Relaxed point defects in BiKBa2I2 (R-3m)

Each is one defect in a periodic cell, named by the atoms that it adds and removes. Nearby atoms may have rearranged, and its site needn't be the most stable one. Unless it was free, the lattice is the bulk crystal's, which may come from another functional.

One I vacancy (Ba24Bi12I23K12, net moment 1 μB), relaxed in r2SCAN+rVV10:
71
Lattice="-10.0206 0 0 5.0103 -8.6781 0 0 0 37.8869" pbc="T T T"
Bi -7.514 -4.338 0
Bi -2.507 -4.338 0
Bi -5.01 -0.002 0
Bi 0 0 0.01
Ba -5.01 -5.78 1.862
Ba 0 -5.785 1.852
Ba -7.511 -1.449 1.862
Ba -2.51 -1.449 1.862
I -2.498 -7.228 4.248
I 2.498 -7.228 4.248
I 0 -2.901 4.248
I -5.01 -2.893 4.29
K -5.01 -5.827 6.337
K 0 -5.785 6.317
K -7.552 -1.425 6.337
K -2.469 -1.425 6.337
I -7.511 -4.336 8.382
I -2.51 -4.336 8.382
I -5.01 -0.005 8.382
Ba -5.01 -5.784 10.765
Ba 0 -5.785 10.766
Ba -7.514 -1.447 10.765
Ba -2.507 -1.447 10.765
Bi -2.506 -7.232 12.625
Bi 2.506 -7.232 12.625
Bi -5.01 -2.893 12.615
Bi 0 -2.891 12.625
Ba -2.505 -4.339 14.481
Ba 2.505 -4.339 14.481
Ba -5.01 0 14.481
Ba 0 0 14.482
I -5.01 -5.784 16.88
I 0 -5.785 16.877
I -7.514 -1.447 16.88
I -2.506 -1.447 16.88
K -2.505 -4.339 18.942
K 2.505 -4.339 18.942
K -5.01 0 18.942
K 0 0 18.941
I -2.505 -7.232 20.999
I 2.505 -7.232 20.999
I -5.01 -2.893 20.999
I 0 -2.893 20.999
Ba -2.505 -4.339 23.402
Ba 2.505 -4.339 23.402
Ba -5.01 0 23.402
Ba 0 0 23.402
Bi -5.01 -5.785 25.257
Bi 0 -5.785 25.257
Bi -7.515 -1.446 25.257
Bi -2.505 -1.446 25.257
Ba -2.505 -7.232 27.114
Ba 2.505 -7.232 27.114
Ba -5.01 -2.893 27.114
Ba 0 -2.893 27.114
I -2.505 -4.339 29.512
I 2.505 -4.339 29.512
I -5.01 0 29.512
I 0 0 29.513
K -2.504 -7.231 31.575
K 2.504 -7.231 31.575
K -5.01 -2.893 31.575
K 0 -2.894 31.575
I -5.01 -5.787 33.631
I 0 -5.785 33.634
I -7.517 -1.446 33.631
I -2.504 -1.446 33.631
Ba -2.507 -7.233 36.036
Ba 2.507 -7.233 36.036
Ba -5.01 -2.893 36.031
Ba 0 -2.89 36.036
